Relaxed point defects in Nd2ReO5 (I4/m)

Each is one defect in a periodic cell, named by the atoms that it adds and removes. Nearby atoms may have rearranged, and its site needn't be the most stable one. Unless it was free, the lattice is the bulk crystal's, which may come from another functional.

Nd in place of one O atom (Nd17O39Re8, charge +3), loosely relaxed in r2SCAN:
64
Lattice="8.8293 0 -5.9121 0 -8.8293 -5.9121 0 8.8293 -5.9121" pbc="T T T"
O 6.19 -3.646 -13.339
O 7.136 -0.739 -13.34
O 4.423 -0.005 -13.297
O 5.238 2.726 -13.287
O 7.998 1.725 -13.115
Nd 7.861 -2.416 -11.955
Nd 7.062 -5.443 -11.872
Nd 2.862 -0.941 -11.778
Nd 5.968 0.914 -11.801
Nd 7.956 6.078 -11.807
Re 4.427 -4.445 -10.723
Re 4.339 4.458 -10.706
O 8.221 -6.812 -10.35
O 6.347 -3.711 -10.352
O 7.121 -0.789 -10.387
O 1.791 0.856 -10.418
O 7.99 1.696 -10.368
O 7.172 8.16 -10.363
O 5.334 -6.181 -10.313
O 0.826 -1.592 -10.347
O 4.435 0.002 -10.319
O 5.199 2.76 -10.293
O 6.06 5.285 -10.349
O 3.627 -2.745 -10.233
O 2.627 3.629 -10.183
Re 0.045 0.131 -9.982
Nd 7.144 3.494 -9.157
Nd 3.539 -7.27 -8.928
Nd 1.632 -3.462 -8.867
Nd 5.357 -1.634 -8.919
Nd 3.494 1.586 -8.833
Nd 5.333 7.231 -8.842
Nd 1.725 5.46 -8.69
Nd 7.114 -5.43 -8.533
Re 0.046 0.123 -7.796
O 2.772 -5.274 -7.633
O 1.75 -8.01 -7.386
O 6.058 -3.568 -7.372
O 3.485 -2.745 -7.404
O 0.815 -1.607 -7.438
O 7.148 -0.888 -7.36
O 4.328 -0.137 -7.428
O 5.323 2.656 -7.373
O 2.728 3.582 -7.406
O 0.003 4.462 -7.419
O 3.59 6.126 -7.431
O 1.712 0.91 -7.317
O 8.011 1.686 -7.313
O 0.86 7.169 -7.266
Re 4.375 -4.371 -6.998
Re 4.402 4.402 -6.967
O 0.086 -4.387 -6.902
Nd 1.405 -6.148 -6.016
Nd 5.845 0.581 -5.984
Nd 2.714 -0.999 -5.903
Nd 0.986 2.839 -5.889
O 0.755 -1.774 -4.465
O 4.359 -0.117 -4.453
O 1.679 0.799 -4.466
O 3.512 -2.713 -4.361
O 2.744 3.55 -4.418
O 0.011 4.46 -4.402
Re 0.007 0.02 -4.026
Re 0.013 0.008 -1.833

Nd in place of one O atom (Nd17O39Re8, charge +5), loosely relaxed in r2SCAN:
64
Lattice="8.8293 0 -5.9121 0 -8.8293 -5.9121 0 8.8293 -5.9121" pbc="T T T"
O 6.146 -3.662 -13.326
O 7.143 -0.742 -13.338
O 4.42 -0.019 -13.302
O 5.227 2.734 -13.286
O 7.987 1.713 -13.122
Nd 7.089 -5.456 -11.867
Nd 7.849 -2.407 -11.946
Nd 2.849 -0.905 -11.782
Nd 5.961 0.909 -11.804
Nd 7.972 6.076 -11.803
Re 4.389 -4.449 -10.69
Re 4.341 4.463 -10.697
O 8.213 -6.826 -10.367
O 6.311 -3.733 -10.366
O 7.127 -0.792 -10.381
O 1.78 0.872 -10.419
O 7.991 1.68 -10.381
O 7.186 8.153 -10.368
O 5.332 -6.136 -10.31
O 3.668 -2.774 -10.257
O 0.846 -1.584 -10.332
O 4.432 -0.013 -10.316
O 5.186 2.764 -10.298
O 6.054 5.276 -10.347
O 2.636 3.646 -10.15
Re 0.049 0.127 -9.994
Nd 7.148 3.471 -9.165
Nd 3.534 -7.295 -8.908
Nd 5.38 -1.619 -8.903
Nd 5.353 7.252 -8.865
Nd 1.575 -3.452 -8.808
Nd 3.503 1.562 -8.846
Nd 1.692 5.501 -8.719
Nd 7.116 -5.43 -8.527
Re 0.049 0.126 -7.791
O 2.777 -5.264 -7.666
O 1.737 -7.997 -7.377
O 6.057 -3.573 -7.361
O 3.479 -2.751 -7.414
O 0.806 -1.599 -7.425
O 7.165 -0.893 -7.357
O 4.335 -0.133 -7.425
O 5.337 2.698 -7.37
O 2.774 3.555 -7.372
O 0.025 4.456 -7.427
O 3.597 6.108 -7.405
O 1.698 0.916 -7.327
O 7.996 1.685 -7.343
O 0.868 7.185 -7.255
Re 4.377 -4.362 -7.006
Re 4.372 4.418 -7.01
O 0.076 -4.388 -6.919
Nd 1.446 -6.116 -6.007
Nd 5.859 0.579 -5.987
Nd 2.725 -0.996 -5.9
Nd 0.935 2.826 -5.89
O 0.748 -1.782 -4.46
O 4.369 -0.104 -4.456
O 1.671 0.786 -4.465
O 2.782 3.505 -4.468
O 0.026 4.452 -4.396
O 3.519 -2.711 -4.349
Re 0.009 0.015 -4.031
Re 0.011 0.02 -1.825

Nd in place of one O atom (Nd17O39Re8, charge +4, atomic moments summing to 0.9 μB), loosely relaxed in r2SCAN:
64
Lattice="8.8293 0 -5.9121 0 -8.8293 -5.9121 0 8.8293 -5.9121" pbc="T T T"
O 6.18 -3.65 -13.337
O 7.143 -0.738 -13.34
O 4.423 -0.006 -13.298
O 5.235 2.734 -13.283
O 7.997 1.717 -13.122
Nd 7.856 -2.416 -11.952
Nd 7.06 -5.447 -11.871
Nd 2.862 -0.937 -11.782
Nd 5.965 0.912 -11.804
Nd 7.963 6.078 -11.807
Re 4.417 -4.446 -10.712
Re 4.341 4.461 -10.698
O 8.214 -6.829 -10.36
O 6.333 -3.718 -10.351
O 7.126 -0.787 -10.385
O 1.783 0.859 -10.419
O 7.991 1.688 -10.378
O 7.18 8.155 -10.366
O 5.333 -6.169 -10.308
O 0.834 -1.588 -10.343
O 4.435 0 -10.32
O 5.194 2.765 -10.297
O 6.054 5.282 -10.349
O 3.634 -2.755 -10.233
O 2.637 3.633 -10.174
Re 0.045 0.127 -9.994
Nd 7.144 3.484 -9.16
Nd 3.539 -7.279 -8.924
Nd 1.621 -3.461 -8.859
Nd 5.361 -1.624 -8.918
Nd 3.5 1.578 -8.834
Nd 5.336 7.236 -8.841
Nd 1.716 5.468 -8.693
Nd 7.113 -5.428 -8.533
Re 0.049 0.123 -7.791
O 2.779 -5.272 -7.641
O 1.741 -8.007 -7.386
O 6.055 -3.568 -7.365
O 3.48 -2.751 -7.401
O 0.811 -1.602 -7.436
O 7.156 -0.883 -7.36
O 4.328 -0.139 -7.426
O 5.328 2.668 -7.379
O 2.742 3.574 -7.404
O 0.006 4.461 -7.419
O 3.592 6.118 -7.43
O 1.704 0.91 -7.324
O 8.009 1.688 -7.331
O 0.86 7.18 -7.264
Re 4.377 -4.365 -7.005
Re 4.396 4.405 -6.972
O 0.086 -4.39 -6.881
Nd 1.422 -6.137 -6.012
Nd 5.843 0.581 -5.981
Nd 2.719 -0.995 -5.9
Nd 0.979 2.843 -5.891
O 0.754 -1.768 -4.461
O 4.359 -0.118 -4.452
O 1.672 0.796 -4.467
O 3.515 -2.717 -4.363
O 2.754 3.538 -4.423
O 0.013 4.459 -4.4
Re 0.008 0.019 -4.034
Re 0.012 0.014 -1.83

Re in place of one Nd atom (Nd15O40Re9, charge +2, atomic moments summing to 1.9 μB), loosely relaxed in r2SCAN:
64
Lattice="8.8293 0 -5.9121 0 -8.8293 -5.9121 0 8.8293 -5.9121" pbc="T T T"
Re 8.765 0.103 -15.904
Re 8.826 0.013 -13.683
O 5.306 2.73 -13.407
O 6.178 -3.638 -13.335
O 4.37 0.025 -13.313
O 7.163 -0.875 -13.236
O 7.977 1.679 -13.235
Nd 7.97 -2.844 -11.825
Nd 2.864 -0.963 -11.826
Nd 5.997 0.928 -11.824
Nd 7.954 6.062 -11.827
Re 4.462 -4.433 -10.717
Re 4.497 4.416 -10.725
O 2.775 3.466 -10.551
O 1.452 1.315 -10.515
O 0.958 -1.512 -10.4
O 7.161 -0.877 -10.413
O 7.977 1.679 -10.412
O 7.183 7.908 -10.375
O 7.686 -7.226 -10.281
O 5.185 -6.14 -10.318
O 6.179 -3.638 -10.312
O 3.604 -2.732 -10.306
O 4.37 0.025 -10.336
O 6.126 5.278 -10.318
O 5.307 2.731 -10.241
Re 8.825 0.012 -9.966
Nd 3.462 -7.245 -8.892
Nd 7.259 -5.399 -8.864
Nd 1.654 -3.42 -8.938
Nd 5.357 -1.579 -8.879
Nd 7.261 3.43 -8.871
Nd 5.357 7.25 -8.856
Nd 3.462 1.585 -8.846
Nd 1.655 5.405 -8.802
Re 8.768 0.103 -7.745
O 7.687 1.602 -7.456
O 2.738 3.607 -7.498
O 6.125 -3.553 -7.418
O 3.541 -2.81 -7.448
O 0.809 -1.735 -7.383
O 7.182 -0.921 -7.359
O 4.368 -0.061 -7.411
O 5.184 2.689 -7.418
O 0.021 4.448 -7.43
O 3.605 6.096 -7.428
O 1.676 0.819 -7.332
O 0.955 7.313 -7.337
O 1.455 -7.523 -7.226
O 2.775 -5.369 -7.173
O 0.286 -4.771 -7.19
Re 4.495 -4.414 -7.009
Re 4.461 4.396 -7.018
Re 1.301 -5.858 -5.91
Nd 2.803 -0.984 -5.91
Nd 5.946 0.884 -5.914
Nd 0.938 2.844 -5.911
O 0.286 -4.766 -4.634
O 1.676 0.818 -4.492
O 3.544 -2.807 -4.373
O 0.809 -1.737 -4.443
O 4.371 -0.06 -4.413
O 0.02 4.45 -4.395
O 2.739 3.608 -4.323

Re in place of one Nd atom (Nd15O40Re9, charge +4), loosely relaxed in r2SCAN:
64
Lattice="8.8293 0 -5.9121 0 -8.8293 -5.9121 0 8.8293 -5.9121" pbc="T T T"
Re 8.705 0.088 -15.915
Re 8.813 0.018 -13.686
O 5.275 2.746 -13.421
O 6.182 -3.651 -13.35
O 4.364 0.037 -13.315
O 7.161 -0.869 -13.218
O 7.966 1.682 -13.235
Nd 7.921 -2.783 -11.825
Nd 2.911 -1.005 -11.823
Nd 5.983 0.951 -11.824
Nd 8.006 6.057 -11.825
Re 4.468 -4.451 -10.717
Re 4.568 4.452 -10.721
O 1.391 1.413 -10.57
O 2.795 3.473 -10.614
O 0.989 -1.449 -10.411
O 7.159 -0.87 -10.43
O 7.965 1.681 -10.412
O 7.175 7.885 -10.354
O 7.677 -7.225 -10.303
O 5.184 -6.157 -10.307
O 6.184 -3.653 -10.299
O 3.614 -2.743 -10.301
O 4.366 0.037 -10.332
O 6.168 5.294 -10.339
O 5.273 2.746 -10.228
Re 8.811 0.017 -9.964
Nd 1.669 -3.385 -8.963
Nd 3.464 -7.25 -8.911
Nd 7.264 -5.417 -8.867
Nd 5.338 -1.57 -8.905
Nd 7.264 3.413 -8.867
Nd 3.463 1.579 -8.826
Nd 1.671 5.444 -8.776
Nd 5.338 7.26 -8.831
Re 8.705 0.088 -7.731
O 2.742 3.605 -7.511
O 6.168 -3.538 -7.397
O 3.535 -2.845 -7.448
O 0.785 -1.746 -7.391
O 7.174 -0.945 -7.383
O 4.347 -0.074 -7.412
O 7.673 1.604 -7.435
O 5.183 2.672 -7.429
O 0.034 4.462 -7.443
O 3.612 6.087 -7.434
O 1.652 0.801 -7.329
O 0.989 7.381 -7.325
O 1.387 -7.414 -7.169
O 2.802 -5.369 -7.111
O 0.344 -4.886 -7.142
Re 4.568 -4.378 -7.014
Re 4.466 4.378 -7.023
Re 1.378 -5.899 -5.911
Nd 2.781 -1.006 -5.911
Nd 5.902 0.895 -5.913
Nd 0.938 2.847 -5.911
O 0.335 -4.894 -4.687
O 1.652 0.798 -4.493
O 3.54 -2.84 -4.372
O 0.784 -1.749 -4.434
O 4.35 -0.073 -4.412
O 0.032 4.463 -4.383
O 2.743 3.605 -4.311

Re in place of one Nd atom (Nd15O40Re9, charge +3, atomic moments summing to 0.9 μB), loosely relaxed in r2SCAN:
64
Lattice="8.8293 0 -5.9121 0 -8.8293 -5.9121 0 8.8293 -5.9121" pbc="T T T"
Re 8.728 0.092 -15.909
Re 8.816 0.01 -13.687
O 5.273 2.743 -13.408
O 6.178 -3.646 -13.345
O 4.362 0.034 -13.312
O 7.157 -0.874 -13.228
O 7.964 1.677 -13.239
Nd 7.946 -2.827 -11.824
Nd 2.884 -0.993 -11.824
Nd 5.99 0.934 -11.825
Nd 8.009 6.067 -11.825
Re 4.464 -4.442 -10.72
Re 4.565 4.453 -10.726
O 1.417 1.364 -10.559
O 2.779 3.499 -10.572
O 0.973 -1.485 -10.402
O 7.156 -0.876 -10.42
O 7.963 1.676 -10.409
O 7.178 7.892 -10.365
O 7.669 -7.234 -10.284
O 5.181 -6.148 -10.311
O 6.179 -3.646 -10.303
O 3.607 -2.741 -10.298
O 4.364 0.033 -10.336
O 6.171 5.295 -10.328
O 5.272 2.744 -10.241
Re 8.814 0.009 -9.961
Nd 3.457 -7.244 -8.904
Nd 7.269 -5.41 -8.879
Nd 1.666 -3.426 -8.932
Nd 5.346 -1.568 -8.899
Nd 7.27 3.419 -8.855
Nd 3.457 1.585 -8.834
Nd 1.667 5.402 -8.807
Nd 5.346 7.261 -8.836
Re 8.729 0.093 -7.741
O 7.666 1.595 -7.453
O 2.74 3.603 -7.5
O 6.17 -3.536 -7.407
O 3.547 -2.828 -7.44
O 0.794 -1.743 -7.389
O 7.177 -0.937 -7.371
O 4.353 -0.067 -7.412
O 5.181 2.681 -7.425
O 0.033 4.451 -7.441
O 3.606 6.089 -7.437
O 1.661 0.811 -7.333
O 0.971 7.346 -7.335
O 1.414 -7.464 -7.181
O 2.785 -5.339 -7.156
O 0.304 -4.831 -7.151
Re 4.564 -4.377 -7.009
Re 4.463 4.387 -7.015
Re 1.383 -5.88 -5.911
Nd 2.787 -0.986 -5.91
Nd 5.918 0.894 -5.913
Nd 0.936 2.84 -5.912
O 0.297 -4.836 -4.677
O 1.66 0.809 -4.49
O 3.55 -2.825 -4.381
O 0.794 -1.745 -4.436
O 4.356 -0.066 -4.411
O 0.031 4.451 -4.384
O 2.741 3.603 -4.323

Re in place of one Nd atom (Nd15O40Re9, charge +1, atomic moments summing to 1 μB), loosely relaxed in r2SCAN:
64
Lattice="8.8293 0 -5.9121 0 -8.8293 -5.9121 0 8.8293 -5.9121" pbc="T T T"
Re 8.781 0.107 -15.895
O 5.319 2.708 -13.417
O 6.176 -3.637 -13.32
O 4.366 0.013 -13.314
O 7.166 -0.875 -13.24
O 7.985 1.683 -13.229
Nd 7.976 -2.846 -11.825
Nd 2.865 -0.973 -11.827
Nd 5.987 0.94 -11.824
Nd 7.894 6.042 -11.828
Re 4.462 -4.432 -10.72
Re 4.47 4.395 -10.742
O 2.757 3.468 -10.565
O 1.445 1.313 -10.495
O 0.959 -1.52 -10.396
O 7.163 -0.875 -10.408
O 7.987 1.684 -10.417
O 7.187 7.909 -10.382
O 7.68 -7.227 -10.271
O 5.185 -6.138 -10.327
O 6.177 -3.636 -10.327
O 3.601 -2.734 -10.315
O 4.364 0.013 -10.335
O 6.126 5.275 -10.292
O 5.321 2.708 -10.23
Nd 3.479 -7.246 -8.887
Nd 1.659 -3.413 -8.929
Nd 5.361 -1.601 -8.854
Nd 3.48 1.585 -8.851
Nd 7.25 3.442 -8.89
Nd 5.362 7.227 -8.882
Nd 7.247 -5.387 -8.846
Nd 1.659 5.41 -8.811
Re 0.004 0.017 -7.767
Re 8.785 0.105 -7.756
O 3.546 -2.786 -7.465
O 7.684 1.601 -7.463
O 2.741 3.607 -7.51
O 6.123 -3.556 -7.444
O 0.817 -1.732 -7.376
O 7.186 -0.919 -7.353
O 4.377 -0.053 -7.411
O 5.185 2.691 -7.409
O 0.03 4.445 -7.426
O 3.602 6.095 -7.422
O 1.688 0.824 -7.331
O 0.955 7.303 -7.341
O 1.452 -7.528 -7.242
O 2.755 -5.364 -7.159
O 0.262 -4.742 -7.201
Re 4.468 -4.435 -6.991
Re 4.461 4.397 -7.014
Re 1.271 -5.839 -5.909
Nd 2.818 -1.008 -5.91
Nd 5.965 0.882 -5.915
Nd 0.948 2.847 -5.91
O 0.265 -4.735 -4.62
O 1.688 0.824 -4.494
O 3.549 -2.784 -4.358
O 0.817 -1.733 -4.449
O 4.38 -0.052 -4.413
O 0.029 4.447 -4.399
O 2.741 3.607 -4.312
Re 0.002 0.015 -4.057

Re in place of one O atom (Nd16O39Re9, charge +1), loosely relaxed in r2SCAN:
64
Lattice="8.8293 0 -5.9121 0 -8.8293 -5.9121 0 8.8293 -5.9121" pbc="T T T"
Re 8.821 -0.013 -13.675
O 6.136 -3.603 -13.362
O 8.828 -4.43 -13.313
O 7.13 -0.87 -13.284
O 4.386 0.022 -13.312
O 7.961 1.65 -13.323
O 5.213 2.797 -13.297
O 8.745 4.324 -13.216
Nd 7.827 -2.871 -11.898
Nd 5.973 1.003 -11.878
Nd 2.872 -0.927 -11.75
Nd 7.846 5.983 -11.766
Re 4.403 -4.426 -10.696
Re 4.292 4.547 -10.705
O 0.843 -1.704 -10.489
O 7.145 -0.936 -10.485
O 7.932 1.752 -10.538
O 8.021 -7.147 -10.386
O 4.498 0.022 -10.355
O 7.164 7.983 -10.385
O 5.253 -6.126 -10.259
O 8.788 -4.377 -10.326
O 6.092 -3.601 -10.268
O 3.596 -2.721 -10.311
O 1.729 0.789 -10.291
O 5.213 2.871 -10.316
O 2.694 3.493 -10.29
O 8.809 4.413 -10.319
O 5.986 5.381 -10.301
Re 8.699 0.025 -10.058
Re 0.031 -0.007 -9.978
Nd 3.473 -7.21 -8.867
Nd 7.169 -5.339 -8.856
Nd 1.558 -3.467 -8.878
Nd 5.423 -1.616 -8.904
Nd 3.581 1.609 -8.904
Nd 7.205 3.494 -8.889
Nd 5.354 7.27 -8.85
Nd 1.571 4.953 -8.759
O 3.552 -2.687 -7.551
O 2.703 -5.217 -7.459
O 1.141 7.064 -7.508
O 6.054 -3.535 -7.403
O 4.571 0.013 -7.444
O 1.7 0.828 -7.425
O 7.992 1.683 -7.397
O 5.323 2.72 -7.414
O 2.774 3.463 -7.353
O 3.636 6.036 -7.424
O 7.337 -0.948 -7.324
O 0.835 -1.699 -7.235
O 1.684 -7.91 -7.113
Re 4.351 -4.346 -6.997
Re 4.444 4.381 -6.991
Nd 2.92 -0.848 -6.156
Nd 0.92 -5.97 -5.902
Nd 6.057 0.934 -5.857
Nd 0.906 2.779 -5.867
O 1.808 0.762 -4.577
O 4.446 -0.009 -4.457
O 2.719 3.58 -4.386
O 3.245 -2.592 -4.323
Re 1.666 -1.061 -3.389
Re 0.072 0.066 -1.829

Re in place of one O atom (Nd16O39Re9, charge +3), loosely relaxed in r2SCAN:
64
Lattice="8.8293 0 -5.9121 0 -8.8293 -5.9121 0 8.8293 -5.9121" pbc="T T T"
O 8.799 -4.468 -13.354
O 6.077 -3.544 -13.415
O 4.493 0.046 -13.26
O 7.964 1.682 -13.315
O 5.245 2.821 -13.309
O 8.71 4.355 -13.249
O 7.177 -0.818 -13.129
Nd 7.793 -2.914 -11.945
Nd 5.997 1.041 -11.864
Nd 7.814 5.996 -11.795
Nd 2.906 -0.913 -11.742
Re 4.362 -4.383 -10.788
Re 4.301 4.54 -10.692
O 1.704 0.819 -10.45
O 8.013 -7.126 -10.354
O 5.222 -6.107 -10.4
O 8.779 -4.386 -10.405
O 0.798 -1.687 -10.445
O 8.046 1.627 -10.444
O 7.114 8.061 -10.422
O 6.037 -3.603 -10.322
O 3.545 -2.723 -10.307
O 7.355 -1.174 -10.323
O 4.541 0.028 -10.317
O 5.221 2.872 -10.322
O 2.697 3.517 -10.292
O 8.761 4.399 -10.342
O 5.978 5.394 -10.308
Re 8.768 -0.063 -9.952
Re 0.02 0.009 -9.975
Nd 7.153 -5.327 -8.892
Nd 1.537 -3.487 -8.896
Nd 5.388 -1.614 -8.853
Nd 3.539 1.618 -8.905
Nd 7.209 3.464 -8.895
Nd 3.598 -7.072 -8.838
Nd 1.499 5.074 -8.831
Nd 5.57 7.29 -8.777
Re 0.015 0.028 -7.747
O 3.508 6.226 -7.652
O 3.527 -2.693 -7.527
O 1.023 7.073 -7.476
O 2.706 -5.239 -7.424
O 6.032 -3.53 -7.412
O 4.498 0.038 -7.373
O 5.237 2.8 -7.433
O 2.691 3.568 -7.427
O 7.188 -0.927 -7.322
O 1.695 0.862 -7.347
O 8.058 1.599 -7.292
O 0.818 -1.683 -7.216
Re 4.363 4.464 -7.093
Re 4.345 -4.329 -6.99
Nd 2.847 -0.896 -6.105
Nd 6.105 0.948 -5.953
Nd 0.902 -5.983 -5.9
Nd 0.872 2.837 -5.919
O 3.214 -2.634 -4.367
O 2.706 3.584 -4.424
O 1.774 0.621 -4.333
O 4.126 -0.222 -4.177
Re 2.4 -0.977 -3.084
Re 0.034 -0.089 -1.883
O 1.877 0.607 -1.688

Re in place of one O atom (Nd16O39Re9, charge +5), loosely relaxed in r2SCAN:
64
Lattice="8.8293 0 -5.9121 0 -8.8293 -5.9121 0 8.8293 -5.9121" pbc="T T T"
O 5.207 2.732 -13.373
O 6.273 -3.765 -13.301
O 7.12 -0.775 -13.315
O 4.406 0.005 -13.299
O 7.999 1.665 -13.154
O 8.606 -4.591 -12.53
Re 6.926 -5.438 -11.897
Nd 7.834 -2.462 -11.884
Nd 7.921 6.008 -11.872
Nd 2.878 -0.905 -11.836
Nd 5.961 0.943 -11.801
Re 4.51 -4.476 -10.746
Re 4.382 4.468 -10.714
O 8.063 -6.549 -10.579
O 5.408 -6.208 -10.486
O 6.504 -3.911 -10.496
O 1.678 0.92 -10.373
O 7.973 1.679 -10.401
O 7.171 8.153 -10.363
O 0.866 -1.627 -10.322
O 7.096 -0.797 -10.348
O 4.378 0.027 -10.334
O 6.08 5.293 -10.335
O 3.731 -2.774 -10.244
O 5.206 2.779 -10.233
O 2.658 3.664 -10.182
Re 0.059 0.002 -10.004
Re 8.802 0.026 -9.913
Nd 7.197 3.465 -9.075
Nd 1.771 -3.456 -8.979
Nd 3.479 -7.272 -8.896
Nd 3.46 1.597 -8.851
Nd 5.331 7.273 -8.881
Nd 5.31 -1.542 -8.838
Nd 1.742 5.486 -8.702
Nd 7.16 -5.475 -8.621
Re 0.028 0.051 -7.795
Re 8.792 0.062 -7.706
O 2.719 -5.208 -7.592
O 6.067 -3.585 -7.46
O 0.036 4.433 -7.454
O 1.695 -7.962 -7.354
O 3.532 -2.718 -7.401
O 0.792 -1.664 -7.421
O 4.319 -0.055 -7.416
O 2.812 3.565 -7.398
O 3.637 6.116 -7.417
O 7.148 -0.888 -7.336
O 1.673 0.878 -7.345
O 7.896 1.783 -7.27
O 0.837 7.225 -7.268
O 5.435 2.683 -7.243
Re 4.389 -4.373 -7.016
Re 4.449 4.413 -6.985
Nd 1.329 -6.119 -5.947
Nd 2.736 -0.962 -5.891
Nd 5.907 0.653 -5.949
Nd 0.979 2.813 -5.893
O 1.638 0.809 -4.455
O 3.542 -2.712 -4.377
O 0.742 -1.745 -4.412
O 4.34 -0.08 -4.417
O 2.824 3.545 -4.435
O 0.062 4.451 -4.389

Re in place of one O atom (Nd16O39Re9, charge +7), loosely relaxed in r2SCAN:
64
Lattice="8.8293 0 -5.9121 0 -8.8293 -5.9121 0 8.8293 -5.9121" pbc="T T T"
O 5.194 2.735 -13.402
O 7.107 -0.759 -13.324
O 4.392 -0.018 -13.311
O 6.303 -3.823 -13.245
O 7.998 1.664 -13.164
O 8.552 -4.55 -12.331
Re 6.932 -5.399 -11.881
Nd 7.825 -2.371 -11.858
Nd 2.868 -0.894 -11.857
Nd 7.93 5.991 -11.876
Nd 5.943 0.943 -11.812
Re 4.497 -4.5 -10.707
Re 4.375 4.468 -10.708
O 8.004 -6.539 -10.614
O 5.474 -6.163 -10.519
O 6.491 -3.934 -10.543
O 1.657 0.926 -10.396
O 7.975 1.679 -10.443
O 7.167 8.157 -10.373
O 0.872 -1.641 -10.324
O 7.089 -0.773 -10.328
O 4.359 0 -10.347
O 6.075 5.277 -10.317
O 3.771 -2.823 -10.24
O 5.193 2.768 -10.218
O 2.655 3.662 -10.165
Re 0.061 -0.023 -10.017
Re 8.81 0.047 -9.906
Nd 7.2 3.431 -9.127
Nd 1.759 -3.433 -8.957
Nd 3.444 -7.297 -8.854
Nd 3.425 1.563 -8.896
Nd 5.344 7.292 -8.914
Nd 5.32 -1.53 -8.823
Nd 1.727 5.501 -8.738
Nd 7.182 -5.474 -8.593
Re 0.027 0.049 -7.804
Re 8.791 0.074 -7.693
O 2.697 -5.202 -7.605
O 6.071 -3.591 -7.467
O 0.068 4.428 -7.453
O 3.531 -2.717 -7.412
O 0.776 -1.671 -7.416
O 4.308 -0.046 -7.423
O 1.663 0.876 -7.354
O 2.874 3.539 -7.396
O 3.685 6.064 -7.422
O 1.698 -7.959 -7.329
O 7.149 -0.856 -7.334
O 7.912 1.839 -7.269
O 0.835 7.235 -7.276
O 5.519 2.7 -7.204
Re 4.383 -4.373 -7.028
Re 4.463 4.392 -7.018
Nd 5.878 0.597 -5.951
Nd 1.338 -6.108 -5.936
Nd 2.722 -0.968 -5.894
Nd 0.955 2.792 -5.904
O 1.637 0.828 -4.451
O 2.86 3.534 -4.452
O 3.539 -2.707 -4.378
O 0.738 -1.719 -4.403
O 4.335 -0.058 -4.422
O 0.08 4.44 -4.393

Re in place of one O atom (Nd16O39Re9, charge -1), loosely relaxed in r2SCAN:
64
Lattice="8.8293 0 -5.9121 0 -8.8293 -5.9121 0 8.8293 -5.9121" pbc="T T T"
O 5.249 2.781 -13.373
O 7.101 -0.874 -13.289
O 4.406 -0.002 -13.304
O 7.953 1.685 -13.253
O 8.828 4.398 -13.273
O 8.731 -4.361 -13.24
Nd 7.044 -2.797 -11.862
Nd 2.823 -0.887 -11.793
Nd 6.046 0.946 -11.79
Nd 7.958 6.022 -11.767
Re 4.353 -4.461 -10.683
Re 4.408 4.481 -10.709
O 7.989 1.578 -10.487
O 8.061 -7.03 -10.367
O 6.932 -0.838 -10.41
O 1.711 0.888 -10.405
O 6.135 5.269 -10.406
O 7.197 8.037 -10.405
O 5.297 -6.084 -10.315
O 3.562 -2.747 -10.299
O 0.889 -1.684 -10.323
O 4.368 0.021 -10.315
O 5.255 2.762 -10.28
O 2.721 3.615 -10.268
O 5.993 -3.612 -10.005
Re 0.056 0.022 -9.912
Nd 3.482 1.623 -8.91
Nd 7.251 3.382 -8.94
Nd 5.374 7.296 -8.926
Nd 3.463 -7.239 -8.824
Nd 7.21 -5.342 -8.763
Nd 1.558 -3.498 -8.832
Nd 5.346 -1.543 -8.818
Nd 1.679 5.364 -8.639
O 5.972 5.194 -7.768
Re 0.03 0 -7.74
O 1.684 -8 -7.385
O 2.707 -5.234 -7.445
O 3.568 -2.682 -7.403
O 7.195 -0.903 -7.355
O 4.548 0.112 -7.405
O 8.055 1.606 -7.445
O 5.315 2.73 -7.386
O 2.716 3.566 -7.381
O 3.602 6.109 -7.359
O 6.117 -3.55 -7.304
O 1.75 0.934 -7.339
O 0.956 -1.678 -7.235
O 0.946 7.082 -7.237
Re 4.413 -4.342 -7
Re 4.381 4.356 -7.013
Nd 0.914 -5.977 -5.962
Nd 3.007 -0.632 -5.894
Nd 6.175 0.985 -5.909
Nd 0.845 2.68 -5.846
Re 0.733 -2.318 -5.389
O 0.079 -3.987 -4.471
O 1.716 0.811 -4.484
O 3.622 -2.655 -4.377
O 4.548 0.121 -4.411
O 2.704 3.537 -4.399
O 0.023 4.394 -4.39
Re 0.043 -0.324 -4.21
Re 0.053 -0.133 -1.921

Re in place of one O atom (Nd16O39Re9, charge +2, atomic moments summing to 0.9 μB), loosely relaxed in r2SCAN:
64
Lattice="8.8293 0 -5.9121 0 -8.8293 -5.9121 0 8.8293 -5.9121" pbc="T T T"
Re 8.822 -0.017 -13.673
O 6.125 -3.607 -13.38
O 8.826 -4.451 -13.316
O 7.126 -0.866 -13.275
O 4.379 0.027 -13.311
O 7.972 1.651 -13.305
O 5.226 2.799 -13.296
O 8.752 4.341 -13.214
Nd 7.819 -2.896 -11.919
Nd 5.974 0.985 -11.898
Nd 7.842 5.985 -11.762
Nd 2.872 -0.932 -11.744
Re 4.404 -4.427 -10.697
Re 4.31 4.52 -10.698
O 0.837 -1.701 -10.494
O 7.172 -0.981 -10.478
O 7.937 1.734 -10.496
O 8.019 -7.144 -10.391
O 4.509 0.018 -10.356
O 7.153 7.991 -10.385
O 5.254 -6.13 -10.256
O 8.807 -4.364 -10.321
O 6.094 -3.61 -10.271
O 3.601 -2.72 -10.31
O 1.725 0.797 -10.296
O 5.214 2.863 -10.336
O 2.698 3.527 -10.282
O 8.792 4.414 -10.321
O 5.964 5.393 -10.316
Re 8.681 0.01 -10.073
Re 0.027 -0.007 -9.978
Nd 3.505 -7.181 -8.865
Nd 7.187 -5.336 -8.858
Nd 1.552 -3.474 -8.885
Nd 5.409 -1.632 -8.909
Nd 3.577 1.597 -8.897
Nd 7.202 3.497 -8.883
Nd 5.344 7.273 -8.844
Nd 1.578 4.975 -8.732
O 3.559 -2.704 -7.556
O 1.165 7.101 -7.559
O 2.71 -5.225 -7.445
O 6.05 -3.535 -7.398
O 4.573 0 -7.446
O 1.706 0.812 -7.417
O 7.976 1.688 -7.4
O 5.309 2.714 -7.424
O 2.759 3.463 -7.358
O 3.626 6.029 -7.42
O 7.365 -0.945 -7.333
O 0.83 -1.708 -7.235
O 1.673 -7.931 -7.119
Re 4.357 -4.356 -7.001
Re 4.436 4.375 -6.994
Nd 2.925 -0.87 -6.178
Nd 0.921 -5.968 -5.88
Nd 0.903 2.785 -5.867
Nd 6.035 0.934 -5.839
O 1.796 0.798 -4.558
O 4.406 -0.018 -4.455
O 2.72 3.586 -4.379
O 3.248 -2.603 -4.315
Re 1.73 -0.969 -3.398
Re 0.057 0.096 -1.823
